Relaxed crystal structures

GdSi (Pnma), relaxed in r2SCAN:
{"group": "Pnma", "cell": {"a": 7.961, "b": 3.872, "c": 5.786}, "sites": [["Gd", "4c", 0.1776, 0.25, 0.113], ["Si", "4c", 0.0362, 0.25, 0.6215]]}

ThRh (Pnma), relaxed in r2SCAN:
{"group": "Pnma", "cell": {"a": 7.639, "b": 4.127, "c": 5.899}, "sites": [["Th", "4c", 0.1705, 0.25, 0.1715], ["Rh", "4c", 0.0684, 0.25, 0.674]]}

ThNi (Pnma), relaxed in r2SCAN:
{"group": "Pnma", "cell": {"a": 7.029, "b": 4.311, "c": 5.626}, "sites": [["Th", "4c", 0.1825, 0.25, 0.1412], ["Ni", "4c", 0.043, 0.25, 0.6367]]}

ThRu (Pnma), relaxed in r2SCAN:
{"group": "Pnma", "cell": {"a": 7.542, "b": 4.023, "c": 5.899}, "sites": [["Th", "4c", 0.172, 0.25, 0.1705], ["Ru", "4c", 0.0656, 0.25, 0.664]]}
